Relaxed structures: P212121 BaGeO3(001) on R-3m RbPrSe2(0001)

4 cells of BaGeO3(001) on 6 of RbPrSe2(0001), with [100] along [11-20]; the film is strained by −0.2% and −4.7% in the plane and +2.4% along its normal. The learned potential PET-MAD placed the film on the substrate, for up to three pairs of terminations. DFT then relaxed up to 6 Å on each side of the interface, with the rest of the substrate held and the rest of the film rigid, and the same atoms of each slab alone.

The interface (24 Ba, 24 Ge, 72 O, 18 Pr, 18 Rb and 36 Se atoms), relaxed in r2SCAN+rVV10:
192
Lattice="-2.1889 3.7913 0 -19.7001 -11.3739 0 0 0 57.6" pbc="T T F"
Rb -17.541 -7.602 7.142
Rb -10.974 -3.811 7.142
Rb -4.407 -0.019 7.142
Se -19.703 -8.848 9.201
Se -15.328 -8.848 9.166
Se -13.136 -5.056 9.201
Se -8.761 -5.057 9.166
Se -6.57 -1.265 9.201
Se -2.195 -1.265 9.166
Pr -17.533 -10.121 10.831
Pr -15.306 -6.309 10.8
Pr -10.966 -6.33 10.831
Pr -8.739 -2.518 10.8
Pr -4.399 -2.538 10.831
Pr -2.173 1.273 10.8
Se -17.511 -7.583 12.458
Se -13.133 -7.583 12.458
Se -10.945 -3.791 12.458
Se -6.567 -3.791 12.458
Se -4.378 0 12.458
Se 0 0 12.458
Rb -19.7 -8.846 14.796
Rb -15.322 -8.846 14.796
Rb -13.133 -5.055 14.796
Rb -8.756 -5.055 14.796
Rb -6.567 -1.264 14.796
Rb -2.189 -1.264 14.796
Se -17.511 -10.11 17.135
Se -15.322 -6.319 17.135
Se -10.944 -6.319 17.135
Se -8.756 -2.527 17.135
Se -4.378 -2.527 17.135
Se -2.189 1.264 17.135
Pr -17.511 -7.583 18.758
Pr -13.133 -7.583 18.758
Pr -10.945 -3.791 18.758
Pr -6.567 -3.791 18.758
Pr -4.378 0 18.758
Pr 0 0 18.758
Se -19.7 -8.846 20.38
Se -15.322 -8.846 20.38
Se -13.133 -5.055 20.38
Se -8.756 -5.055 20.38
Se -6.567 -1.264 20.38
Se -2.189 -1.264 20.38
Rb -17.511 -10.11 22.719
Rb -15.322 -6.319 22.719
Rb -10.944 -6.319 22.719
Rb -8.756 -2.527 22.719
Rb -4.378 -2.527 22.719
Rb -2.189 1.264 22.719
Se -17.522 -7.588 25.043
Se -6.604 -3.803 25.016
Se -4.372 0.01 25.038
Se -0.025 -0.014 25.024
Se -13.062 -7.537 25.186
Se -10.982 -3.805 25.176
Pr -19.752 -8.877 26.644
Pr -6.588 -1.265 26.605
Pr -15.303 -8.834 26.676
Pr -8.732 -5.032 26.741
Pr -2.186 -1.255 26.687
Pr -13.152 -5.06 26.901
Se -19.752 -6.352 28.225
Se -4.446 -2.552 28.239
Se -8.659 -2.46 28.31
Se -2.21 1.258 28.327
Se -15.387 -6.354 28.351
Se -10.89 -6.279 28.562
Rb -17.705 -7.707 30.237
Rb -4.544 -0.073 30.245
Rb -10.615 -3.586 30.46
O -8.817 -2.604 32.57
Ba -8.523 0.038 32.725
O -18.514 -8.217 32.847
O -13.733 -5.452 32.783
O -3.657 0.362 32.8
Ba -13.539 -2.865 32.938
Ba -3.427 2.975 33.125
O -6.223 -1.112 33.203
Ba -18.253 -5.593 33.405
O -11.253 -4.023 33.545
Ge -9.672 -3.402 33.82
Ge -4.719 -0.542 33.8
O -1.31 1.712 33.905
Ge -19.419 -9.041 34.039
O -16.146 -6.859 34.022
Ge -14.545 -6.228 34.052
O -8.698 -4.897 34.178
O -3.825 -2.073 34.203
O -18.448 -10.554 34.375
O -13.583 -7.751 34.366
O -9.431 -2.791 35.511
O -4.663 -0.028 35.54
O -19.192 -8.463 35.744
O -14.232 -5.601 35.722
Ge -10.125 -1.139 35.804
O -8.761 -0.084 35.807
Ge -5.309 1.638 35.855
O -3.938 2.689 35.92
Ge -15.009 -3.989 35.998
O -13.678 -2.903 36.022
Ge -19.989 -6.87 36.054
O -18.655 -5.782 36.173
Ba -11.507 -4.227 36.767
Ba -6.671 -1.458 36.758
Ba -1.74 1.39 36.763
Ba -16.417 -7.069 36.882
O -11.112 -1.377 37.203
O -6.309 1.399 37.242
O -21.112 -7.189 37.316
O -16.085 -4.281 37.309
O -17.564 -7.519 39.174
O -12.639 -4.676 39.174
O -7.714 -1.832 39.174
O -2.789 1.011 39.174
Ba -17.948 -10.243 39.656
Ba -13.023 -7.4 39.656
Ba -8.098 -4.556 39.656
Ba -3.172 -1.713 39.656
O -20.078 -9.01 40.376
O -15.153 -6.167 40.376
O -10.229 -3.323 40.376
O -5.303 -0.48 40.376
Ge -16.758 -6.771 40.5
Ge -11.833 -3.928 40.5
Ge -6.908 -1.084 40.5
Ge -1.983 1.759 40.5
O -17.762 -5.297 40.839
O -12.837 -2.454 40.839
O -7.912 0.39 40.839
O -2.987 3.233 40.839
O -17.052 -7.409 42.165
O -12.127 -4.565 42.165
O -7.202 -1.722 42.165
O -2.277 1.122 42.165
Ge -16.265 -9.006 42.506
Ge -11.34 -6.162 42.506
Ge -6.415 -3.319 42.506
Ge -1.49 -0.475 42.506
O -17.617 -10.057 42.64
O -12.692 -7.214 42.64
O -7.767 -4.371 42.64
O -2.842 -1.527 42.64
Ba -19.788 -8.752 43.344
Ba -14.863 -5.909 43.344
Ba -9.938 -3.065 43.344
Ba -5.013 -0.222 43.344
O -15.19 -8.723 43.823
O -10.265 -5.88 43.823
O -5.34 -3.037 43.823
O -0.415 -0.193 43.823
O -18.739 -8.287 45.725
O -13.814 -5.444 45.725
O -8.889 -2.6 45.725
O -3.964 0.243 45.725
Ba -18.32 -5.599 46.22
Ba -13.395 -2.756 46.22
Ba -8.47 0.088 46.22
Ba -3.545 2.931 46.22
O -16.177 -6.841 47.005
O -11.252 -3.998 47.005
O -6.327 -1.154 47.005
O -1.401 1.689 47.005
Ge -19.495 -9.058 47.066
Ge -14.57 -6.214 47.066
Ge -9.645 -3.371 47.066
Ge -4.72 -0.527 47.066
O -18.475 -10.521 47.367
O -13.55 -7.677 47.367
O -8.624 -4.834 47.367
O -3.7 -1.99 47.367
O -19.201 -8.408 48.717
O -14.275 -5.565 48.717
O -9.351 -2.721 48.717
O -4.426 0.122 48.717
Ge -20.041 -6.823 49.078
Ge -15.116 -3.98 49.078
Ge -10.191 -1.136 49.078
Ge -5.266 1.707 49.078
O -18.702 -5.759 49.23
O -13.777 -2.915 49.23
O -8.851 -0.072 49.23
O -3.926 2.772 49.23
Ba -16.466 -7.05 49.84
Ba -11.541 -4.206 49.84
Ba -6.616 -1.363 49.84
Ba -1.691 1.481 49.84
O -21.202 -7.198 50.268
O -16.277 -4.355 50.268
O -11.352 -1.511 50.268
O -6.427 1.332 50.268

The strained slab of P212121 BaGeO3(001) alone (24 Ba, 24 Ge and 72 O atoms), relaxed in r2SCAN+rVV10:
120
Lattice="-2.1889 3.7913 0 -19.7001 -11.3739 0 0 0 30.72" pbc="T T F"
O -18.638 -8.295 6.581
O -13.713 -5.452 6.581
O -8.788 -2.608 6.581
O -3.863 0.235 6.581
Ba -18.379 -5.676 7.032
Ba -13.455 -2.832 7.031
Ba -8.53 0.011 7.031
Ba -3.604 2.855 7.032
O -6.348 -1.206 7.65
O -16.198 -6.893 7.651
O -11.273 -4.05 7.651
O -1.423 1.637 7.651
Ge -19.53 -9.106 7.787
Ge -14.605 -6.263 7.787
Ge -9.68 -3.419 7.786
Ge -4.755 -0.576 7.786
O -13.644 -7.776 8.15
O -8.719 -4.933 8.15
O -3.794 -2.09 8.15
O -18.568 -10.62 8.15
O -19.284 -8.511 9.491
O -14.359 -5.668 9.49
O -9.434 -2.824 9.49
O -4.509 0.019 9.49
Ge -20.041 -6.896 9.799
Ge -15.116 -4.053 9.799
Ge -10.191 -1.209 9.799
Ge -5.266 1.634 9.799
O -18.694 -5.819 9.851
O -13.769 -2.975 9.85
O -8.844 -0.132 9.85
O -3.919 2.711 9.85
Ba -16.508 -7.137 10.641
Ba -11.583 -4.293 10.64
Ba -6.658 -1.45 10.64
Ba -1.733 1.394 10.64
O -21.088 -7.172 11.137
O -16.163 -4.329 11.137
O -11.238 -1.485 11.137
O -6.313 1.358 11.137
O -17.582 -7.574 13.034
O -12.657 -4.73 13.034
O -7.732 -1.887 13.034
O -2.807 0.957 13.034
Ba -17.966 -10.297 13.516
Ba -13.041 -7.454 13.516
Ba -8.116 -4.611 13.516
Ba -3.191 -1.767 13.516
O -20.097 -9.065 14.236
O -15.172 -6.221 14.236
O -10.247 -3.378 14.236
O -5.322 -0.534 14.236
Ge -16.777 -6.826 14.36
Ge -11.852 -3.982 14.36
Ge -6.927 -1.139 14.36
Ge -2.002 1.705 14.36
O -17.78 -5.351 14.699
O -12.855 -2.508 14.699
O -7.93 0.335 14.699
O -3.005 3.179 14.699
O -17.07 -7.463 16.025
O -12.145 -4.62 16.025
O -7.22 -1.776 16.025
O -2.295 1.067 16.025
Ge -16.283 -9.06 16.366
Ge -11.358 -6.216 16.366
Ge -6.433 -3.373 16.366
Ge -1.508 -0.53 16.366
O -17.636 -10.112 16.5
O -12.711 -7.268 16.5
O -7.786 -4.425 16.5
O -2.861 -1.581 16.5
Ba -19.807 -8.806 17.204
Ba -14.882 -5.963 17.204
Ba -9.957 -3.119 17.204
Ba -5.032 -0.276 17.204
O -15.208 -8.778 17.683
O -10.283 -5.934 17.683
O -5.358 -3.091 17.683
O -0.433 -0.247 17.683
O -18.758 -8.342 19.585
O -13.832 -5.498 19.585
O -8.907 -2.655 19.585
O -3.982 0.189 19.585
Ba -18.338 -5.653 20.08
Ba -13.413 -2.81 20.08
Ba -8.488 0.033 20.08
Ba -3.563 2.877 20.08
Ge -19.513 -9.112 20.927
O -16.195 -6.896 20.865
Ge -14.588 -6.269 20.927
O -11.27 -4.052 20.865
Ge -9.663 -3.425 20.927
O -6.345 -1.209 20.865
Ge -4.738 -0.581 20.927
O -1.42 1.635 20.865
O -18.493 -10.575 21.227
O -13.568 -7.732 21.227
O -8.643 -4.888 21.227
O -3.718 -2.045 21.227
O -19.219 -8.463 22.577
O -14.294 -5.619 22.577
O -9.369 -2.776 22.577
O -4.444 0.068 22.577
Ge -20.059 -6.877 22.938
Ge -15.134 -4.034 22.938
Ge -10.209 -1.19 22.938
Ge -5.284 1.653 22.938
O -18.72 -5.813 23.09
O -13.795 -2.97 23.09
O -8.87 -0.126 23.09
O -3.945 2.717 23.09
Ba -16.484 -7.104 23.7
Ba -11.559 -4.26 23.7
Ba -6.634 -1.417 23.7
Ba -1.709 1.427 23.7
O -21.221 -7.252 24.128
O -16.296 -4.409 24.128
O -11.371 -1.565 24.128
O -6.446 1.278 24.128
